Relaxed structures: P6422 TaSi2(0001) on P6/mmm LaCu2(0001)

7 cells of TaSi2(0001) on 9 of LaCu2(0001), with [1-540] along [11-20]; the film is strained by +1.9% and +1.9% in the plane and −0.5% along its normal. The learned potential PET-MAD placed the film on the substrate, for up to three pairs of terminations. DFT then relaxed up to 6 Å on each side of the interface, with the rest of the substrate held and the rest of the film rigid, and the same atoms of each slab alone.

The interface (54 Cu, 27 La, 84 Si and 42 Ta atoms), relaxed in r2SCAN+rVV10:
207
Lattice="12.85 0 0 -6.425 11.1284 0 0 0 35.84" pbc="T T F"
La 2.144 3.703 6.98
La 6.427 3.703 6.98
La 10.71 3.703 6.98
La 0.002 7.413 6.98
La 4.285 7.413 6.98
La 8.569 7.413 6.98
La -2.14 11.122 6.98
La 2.144 11.122 6.98
La 6.427 11.122 6.98
Cu 2.146 1.233 8.613
Cu 6.429 1.233 8.613
Cu 10.713 1.233 8.613
Cu 0.002 2.469 8.616
Cu 4.286 2.469 8.616
Cu 8.569 2.469 8.616
Cu 0.004 4.942 8.613
Cu 4.288 4.942 8.613
Cu 8.571 4.942 8.613
Cu -2.139 6.179 8.616
Cu 2.144 6.179 8.616
Cu 6.427 6.179 8.616
Cu -2.138 8.652 8.613
Cu 2.146 8.652 8.613
Cu 6.429 8.652 8.613
Cu -4.281 9.888 8.616
Cu 0.002 9.888 8.616
Cu 4.286 9.888 8.616
La 2.135 3.703 10.572
La 6.418 3.703 10.572
La 10.702 3.703 10.572
La -0.007 7.413 10.572
La 4.277 7.413 10.572
La 8.56 7.413 10.572
La -2.148 11.122 10.572
La 2.135 11.122 10.572
La 6.418 11.122 10.572
Cu 4.263 4.996 12.273
Cu 6.467 1.152 12.44
Cu -0.01 2.435 12.43
Cu 4.378 2.436 12.383
Cu -0.067 4.861 12.425
Cu 2.1 6.15 12.419
Cu 6.418 6.289 12.402
Cu 2.143 8.59 12.385
Cu 0.036 9.794 12.397
Cu 4.297 9.951 12.392
Cu 2.21 1.226 12.484
Cu 10.666 1.234 12.464
Cu -2.275 6.057 12.537
Cu -2.145 8.585 12.498
Cu 6.506 8.819 12.468
Cu 8.515 2.409 12.572
Cu 8.412 4.871 12.792
Cu -4.191 9.974 12.759
La 2.323 3.627 14.176
La 4.376 7.71 14.239
La -0.138 7.069 14.352
La 8.488 7.531 14.435
La 10.487 3.422 14.541
La -1.634 10.979 14.517
La 0.071 0.418 14.571
Cu 7.349 1.757 14.582
La 5.769 4.24 14.6
La 2.247 10.444 14.692
Cu 8.256 4.971 15.559
Cu -4.097 10.147 15.563
Cu -2.491 6.069 16.239
Cu 2.114 7.652 16.235
Cu 2.894 1.38 16.295
Cu 5.273 2.022 16.31
Cu 1.586 5.285 16.325
Cu 6.258 6.649 16.338
Cu -2.17 8.503 16.302
Cu 6.531 9.097 16.262
Cu 9.54 1.343 16.393
Cu 0.883 2.795 16.391
Cu -0.65 4.569 16.409
Cu 3.882 5.891 16.38
Cu 0.185 9.186 16.4
Cu 4.668 10.639 16.465
Cu 7.603 2.823 16.573
Ta 7.069 0.47 18.091
Si 4.332 0.903 18.062
Si 1.486 1.382 18.105
Ta 11.676 2.029 18.124
Si 6.033 3.155 18.14
Ta 3.361 3.602 18.081
Si -2.201 4.593 18.067
Ta 8.016 5.214 18.145
Si 5.278 5.661 18.127
Ta -0.29 6.834 18.079
Si -3.166 7.384 18.057
Si 7.221 7.802 18.087
Ta 4.354 8.395 18.062
Si 1.67 8.998 18.085
Si -1.237 9.54 18.107
Ta -3.947 9.98 18.122
Si 6.305 10.646 18.068
Si 3.196 10.883 18.143
Si 9.108 2.728 18.199
Si 0.718 4.279 18.235
Si 2.488 6.278 18.192
Si 6.688 1.829 20.234
Si 3.795 2.239 20.225
Si 4.735 7.016 20.233
Si -0.677 8.21 20.232
Si 2.11 0.227 20.285
Si 12.049 0.644 20.257
Ta 9.388 1.234 20.303
Ta 1.108 2.821 20.302
Si -1.558 3.431 20.268
Si 8.375 3.846 20.302
Ta 5.707 4.421 20.343
Si 3.018 4.978 20.276
Si 0.119 5.491 20.282
Ta -2.548 6.034 20.263
Si 7.6 6.592 20.278
Ta 2.024 7.617 20.315
Si -3.534 8.619 20.271
Ta 6.615 9.179 20.261
Si 3.948 9.751 20.256
Si 1.037 10.215 20.261
Ta -1.642 10.799 20.318
Ta 0.653 0.45 22.436
Si 7.959 1.58 22.445
Ta 5.242 2.042 22.425
Si 2.531 2.495 22.447
Si -0.299 3.177 22.449
Ta 9.838 3.627 22.442
Ta 1.567 5.228 22.433
Si 8.892 6.351 22.445
Ta 6.161 6.799 22.437
Si 3.45 7.261 22.445
Si 0.604 7.952 22.449
Ta -2.101 8.407 22.435
Si -4.829 8.857 22.441
Si 5.216 9.522 22.442
Ta 2.493 9.981 22.429
Si 10.789 0.899 22.451
Si 7.119 4.077 22.475
Si 4.279 4.768 22.465
Si -1.159 5.681 22.45
Si -0.223 10.446 22.455
Si -3.057 11.123 22.462
Ta 7.079 0.449 24.621
Si 4.267 0.995 24.615
Si 1.628 1.494 24.618
Ta 11.669 2.039 24.621
Si 8.857 2.585 24.615
Si 6.217 3.084 24.618
Ta 3.408 3.629 24.621
Si 0.596 4.175 24.615
Si -2.043 4.674 24.618
Ta 7.997 5.218 24.621
Si 5.185 5.764 24.615
Si 2.546 6.264 24.618
Ta -0.264 6.808 24.621
Si -3.075 7.354 24.615
Si 7.135 7.854 24.618
Ta 4.326 8.398 24.621
Si 1.514 8.944 24.615
Si -1.125 9.443 24.618
Ta -3.935 9.988 24.621
Si 6.103 10.534 24.615
Si 3.464 11.033 24.618
Si 2.081 0.236 26.773
Si 12.082 0.666 26.771
Ta 9.374 1.246 26.774
Si 6.67 1.825 26.773
Si 3.821 2.256 26.771
Ta 1.114 2.835 26.774
Si -1.591 3.415 26.773
Si 8.41 3.846 26.771
Ta 5.703 4.425 26.774
Si 2.999 5.005 26.773
Si 0.15 5.436 26.771
Ta -2.558 6.015 26.774
Si 7.588 6.595 26.773
Si 4.739 7.026 26.771
Ta 2.031 7.605 26.774
Si -0.673 8.184 26.773
Si -3.522 8.615 26.771
Ta 6.621 9.194 26.774
Si 3.916 9.774 26.773
Si 1.068 10.205 26.771
Ta -1.64 10.784 26.774
Ta 0.656 0.452 28.841
Ta 5.246 2.042 28.841
Ta 9.835 3.631 28.841
Ta 1.574 5.221 28.841
Ta 6.163 6.811 28.841
Ta -2.097 8.401 28.841
Ta 2.492 9.991 28.841
Si 10.819 1.003 28.952
Si 7.931 1.5 28.958
Si 2.558 2.592 28.952
Si -0.33 3.09 28.958
Si 7.147 4.182 28.952
Si 4.259 4.679 28.958
Si -1.113 5.772 28.952
Si 8.848 6.269 28.958
Si 3.476 7.362 28.952
Si 0.588 7.859 28.958
Si -4.785 8.951 28.952
Si 5.177 9.449 28.958
Si -0.196 10.541 28.952
Si -3.084 11.038 28.958

The strained slab of P6422 TaSi2(0001) alone (84 Si and 42 Ta atoms), relaxed in r2SCAN+rVV10:
126
Lattice="12.85 0 0 -6.425 11.1284 0 0 0 24" pbc="T T F"
Si -2.439 4.345 6.419
Si 1.019 4.493 6.42
Si -0.978 9.497 6.44
Si 5.965 10.463 6.44
Si 1.229 1.132 6.509
Si 4.522 1.164 6.503
Si 8.84 2.423 6.467
Si 6.187 3.137 6.482
Si 5.242 5.689 6.478
Si 2.57 6.427 6.46
Si -2.671 7.695 6.507
Si 6.891 7.665 6.501
Si 1.657 8.888 6.507
Si 3.334 11.077 6.506
Ta 7.085 0.437 6.675
Ta 11.535 1.972 6.68
Ta 3.523 3.652 6.668
Ta 7.905 5.181 6.671
Ta -0.123 6.86 6.679
Ta 4.334 8.396 6.675
Ta -3.923 9.984 6.705
Si 2.116 0.257 8.745
Si 12.057 0.622 8.748
Si 6.676 1.84 8.735
Si 3.798 2.217 8.714
Ta 1.108 2.815 8.659
Si -1.567 3.459 8.687
Si 8.396 3.804 8.73
Si 3.022 5.03 8.726
Si 0.135 5.374 8.687
Ta -2.54 6.019 8.659
Si 7.621 6.618 8.714
Si 4.745 6.993 8.733
Si -0.638 8.211 8.747
Si -3.547 8.578 8.744
Ta 6.643 9.18 8.719
Si 3.909 9.793 8.726
Si 1.083 10.169 8.727
Ta -1.649 10.781 8.72
Ta 9.388 1.234 8.79
Ta 5.71 4.416 8.765
Ta 2.032 7.601 8.79
Ta 0.661 0.437 10.902
Si 10.796 0.905 10.921
Si 7.957 1.573 10.916
Ta 5.241 2.035 10.907
Si 2.508 2.512 10.882
Si -0.278 3.148 10.879
Ta 9.845 3.615 10.898
Si 7.128 4.085 10.909
Si 4.29 4.748 10.907
Ta 1.575 5.219 10.897
Si -1.153 5.685 10.88
Si 8.91 6.321 10.882
Ta 6.179 6.8 10.907
Si 3.462 7.261 10.916
Si 0.622 7.928 10.92
Ta -2.091 8.397 10.902
Si -4.823 8.859 10.91
Si 5.217 9.513 10.896
Ta 2.497 9.981 10.92
Si -0.223 10.449 10.898
Si -3.033 11.102 10.91
Ta 7.087 0.442 13.084
Si 4.275 0.988 13.078
Si 1.635 1.487 13.081
Ta -1.174 2.032 13.084
Si 8.864 2.578 13.078
Si 6.225 3.077 13.081
Ta 3.415 3.622 13.084
Si 0.603 4.167 13.078
Si -2.036 4.667 13.081
Ta 8.004 5.211 13.084
Si 5.193 5.757 13.078
Si 2.553 6.257 13.081
Ta -0.256 6.801 13.084
Si -3.068 7.347 13.078
Si 7.143 7.846 13.081
Ta 4.333 8.391 13.084
Si 1.521 8.937 13.078
Si -1.118 9.436 13.081
Ta -3.928 9.981 13.084
Si 6.11 10.526 13.078
Si 3.471 11.026 13.081
Si 2.088 0.228 15.236
Si 12.089 0.659 15.234
Ta 9.382 1.238 15.237
Si 6.677 1.818 15.236
Si 3.828 2.249 15.234
Ta 1.121 2.828 15.237
Si -1.583 3.408 15.236
Si 8.418 3.839 15.234
Ta 5.71 4.418 15.237
Si 3.006 4.998 15.236
Si 0.157 5.429 15.234
Ta -2.551 6.008 15.237
Si 7.595 6.587 15.236
Si 4.746 7.018 15.234
Ta 2.039 7.598 15.237
Si -0.666 8.177 15.236
Si -3.514 8.608 15.234
Ta 6.628 9.187 15.237
Si 3.924 9.767 15.236
Si 1.075 10.198 15.234
Ta -1.633 10.777 15.237
Ta 0.664 0.445 17.304
Ta 5.253 2.034 17.304
Ta 9.842 3.624 17.304
Ta 1.581 5.214 17.304
Ta 6.171 6.804 17.304
Ta -2.09 8.394 17.304
Ta 2.499 9.983 17.304
Si 10.826 0.995 17.415
Si 7.938 1.493 17.421
Si 2.565 2.585 17.415
Si -0.323 3.082 17.421
Si 7.155 4.175 17.415
Si 4.267 4.672 17.421
Si -1.106 5.765 17.415
Si 8.856 6.262 17.421
Si 3.483 7.354 17.415
Si 0.595 7.852 17.421
Si -4.778 8.944 17.415
Si 5.184 9.441 17.421
Si -0.188 10.534 17.415
Si -3.076 11.031 17.421

The interface (54 Cu, 27 La, 84 Si and 42 Ta atoms), relaxed in r2SCAN+rVV10:
207
Lattice="12.85 0 0 -6.425 11.1284 0 0 0 35.84" pbc="T T F"
Cu 2.147 1.245 6.538
Cu 6.431 1.245 6.538
Cu 10.714 1.245 6.538
Cu 0.005 2.481 6.536
Cu 4.288 2.481 6.536
Cu 8.572 2.481 6.536
Cu 0.005 4.955 6.538
Cu 4.289 4.955 6.538
Cu 8.572 4.955 6.538
Cu -2.137 6.19 6.536
Cu 2.147 6.19 6.536
Cu 6.43 6.19 6.536
Cu -2.136 8.664 6.538
Cu 2.147 8.664 6.538
Cu 6.431 8.664 6.538
Cu -4.278 9.9 6.536
Cu 0.005 9.9 6.536
Cu 4.288 9.9 6.536
La 0.006 0.005 8.295
La 4.289 0.005 8.295
La 8.573 0.005 8.295
La -2.136 3.714 8.295
La 2.148 3.714 8.295
La 6.431 3.714 8.295
La -4.277 7.424 8.295
La 0.006 7.424 8.295
La 4.289 7.424 8.295
Cu 2.143 1.24 10.218
Cu 6.426 1.24 10.218
Cu 10.709 1.24 10.218
Cu -0.001 2.476 10.22
Cu 4.282 2.476 10.22
Cu 8.566 2.476 10.22
Cu 0.001 4.949 10.218
Cu 4.284 4.949 10.218
Cu 8.568 4.949 10.218
Cu -2.143 6.186 10.22
Cu 2.141 6.186 10.22
Cu 6.424 6.186 10.22
Cu -2.141 8.659 10.218
Cu 2.143 8.659 10.218
Cu 6.426 8.659 10.218
Cu -4.284 9.895 10.22
Cu -0.001 9.895 10.22
Cu 4.282 9.895 10.22
La 4.273 0.014 12.093
La 8.543 0.036 12.091
La -2.133 3.712 12.085
La 2.119 3.721 12.094
La 6.397 3.752 12.088
La -4.275 7.41 12.1
La -0.029 7.445 12.097
La 4.256 7.439 12.104
La -6.406 11.117 12.121
Cu 10.703 1.225 13.941
Cu 6.407 1.332 13.941
Cu 8.558 2.536 13.933
Cu 2.137 1.203 13.995
Cu -0.015 2.416 13.988
Cu 4.229 2.521 13.986
Cu -0.022 4.937 13.991
Cu 4.192 5.006 13.959
Cu 8.532 4.976 13.991
Cu -2.139 6.206 13.952
Cu 2.056 6.234 13.956
Cu 6.353 6.237 13.982
Cu -2.113 8.707 14.044
Cu 2.098 8.726 13.954
Cu 6.418 8.66 13.966
Cu -4.256 9.873 14.011
Cu 4.264 9.916 13.976
Cu 0.014 9.987 14.004
La 8.618 0.34 15.924
La -2.108 3.672 15.883
La 2.007 3.659 15.926
La 6.24 3.911 15.905
La -4.217 7.311 15.921
La 3.958 7.553 15.909
La 4.39 0.137 15.988
La -0.053 7.518 15.981
La 6.543 10.796 16.011
Si 3.454 5.157 18.239
Si -2.088 6.169 18.205
Si 2.352 0.475 18.33
Si 6.91 1.843 18.287
Si 4.252 9.943 18.276
Si 9.883 1.509 18.392
Si 2.385 7.793 18.445
Si 7.128 9.289 18.475
Ta 4.262 2.479 18.615
Si 1.548 3.018 18.641
Si -1.156 3.513 18.584
Ta 8.847 4.084 18.586
Si 6.118 4.661 18.649
Ta 0.64 5.649 18.619
Si 7.904 6.658 18.608
Ta -3.025 8.867 18.592
Ta -0.325 0.934 18.688
Ta 5.233 7.241 18.658
Si -0.366 8.336 18.65
Ta 1.514 10.395 18.66
Si -1.162 10.957 18.663
Ta 10.264 0.098 20.681
Si 7.576 0.697 20.705
Si 4.678 1.101 20.729
Si 9.273 2.66 20.66
Ta 6.597 3.231 20.729
Si 3.874 3.866 20.689
Si 1.035 4.288 20.723
Ta -1.691 4.904 20.703
Si 8.486 5.46 20.714
Ta 2.916 6.423 20.684
Si 0.21 7.027 20.716
Si -2.664 7.46 20.68
Si 4.792 8.672 20.68
Si 1.956 9.007 20.708
Si -3.477 10.238 20.679
Si 6.526 10.608 20.704
Ta 2 1.667 20.763
Si -0.709 2.298 20.751
Si 5.593 5.859 20.75
Ta 7.482 8.057 20.77
Ta -0.751 9.627 20.818
Si 8.854 0.411 22.873
Ta 6.128 0.88 22.892
Si 3.404 1.347 22.909
Si 0.581 2.02 22.907
Ta 10.7 2.483 22.887
Si 7.995 2.938 22.889
Si 5.167 3.606 22.88
Ta 2.452 4.067 22.895
Si -0.282 4.532 22.89
Si 9.765 5.189 22.892
Ta 7.043 5.657 22.891
Si 4.302 6.127 22.895
Si 1.513 6.774 22.885
Ta -1.221 7.243 22.89
Si -3.928 7.705 22.89
Si 6.073 8.378 22.898
Ta 3.374 8.829 22.89
Si 0.674 9.285 22.915
Si -2.203 9.975 22.902
Ta -4.898 10.431 22.894
Si 5.223 10.902 22.879
Si 2.507 0.342 25.069
Ta -0.303 0.887 25.072
Si 9.735 1.432 25.066
Si 7.096 1.932 25.069
Ta 4.286 2.476 25.072
Si 1.474 3.022 25.066
Si -1.165 3.522 25.069
Ta 8.876 4.066 25.072
Si 6.064 4.612 25.066
Si 3.425 5.111 25.069
Ta 0.615 5.656 25.072
Si -2.197 6.202 25.066
Si 8.014 6.701 25.069
Ta 5.204 7.246 25.072
Si 2.392 7.791 25.066
Si -0.247 8.291 25.069
Ta -3.057 8.835 25.072
Si 6.982 9.381 25.066
Si 4.342 9.881 25.069
Ta 1.533 10.425 25.072
Si -1.279 10.971 25.066
Ta 10.253 0.093 27.225
Si 7.548 0.673 27.224
Si 4.699 1.104 27.222
Ta 1.992 1.683 27.225
Si -0.712 2.263 27.224
Si 9.289 2.694 27.222
Ta 6.581 3.273 27.225
Si 3.877 3.853 27.224
Si 1.028 4.283 27.222
Ta -1.679 4.863 27.225
Si 8.466 5.442 27.224
Si 5.617 5.873 27.222
Ta 2.91 6.452 27.225
Si 0.205 7.032 27.224
Si -2.643 7.463 27.222
Ta 7.499 8.042 27.225
Si 4.795 8.622 27.224
Si 1.946 9.053 27.222
Ta -0.762 9.632 27.225
Si -3.466 10.212 27.224
Si 6.535 10.643 27.222
Ta 6.124 0.889 29.292
Ta 10.713 2.479 29.292
Ta 2.453 4.069 29.292
Ta 7.042 5.659 29.292
Ta -1.219 7.248 29.292
Ta 3.37 8.838 29.292
Ta -4.89 10.428 29.292
Si 8.809 0.347 29.41
Si 3.436 1.44 29.404
Si 0.548 1.937 29.41
Si 8.026 3.03 29.404
Si 5.138 3.527 29.41
Si -0.235 4.62 29.404
Si 9.727 5.117 29.41
Si 4.354 6.209 29.404
Si 1.466 6.707 29.41
Si -3.907 7.799 29.404
Si 6.055 8.296 29.41
Si 0.683 9.389 29.404
Si -2.205 9.886 29.41
Si 5.272 10.979 29.404
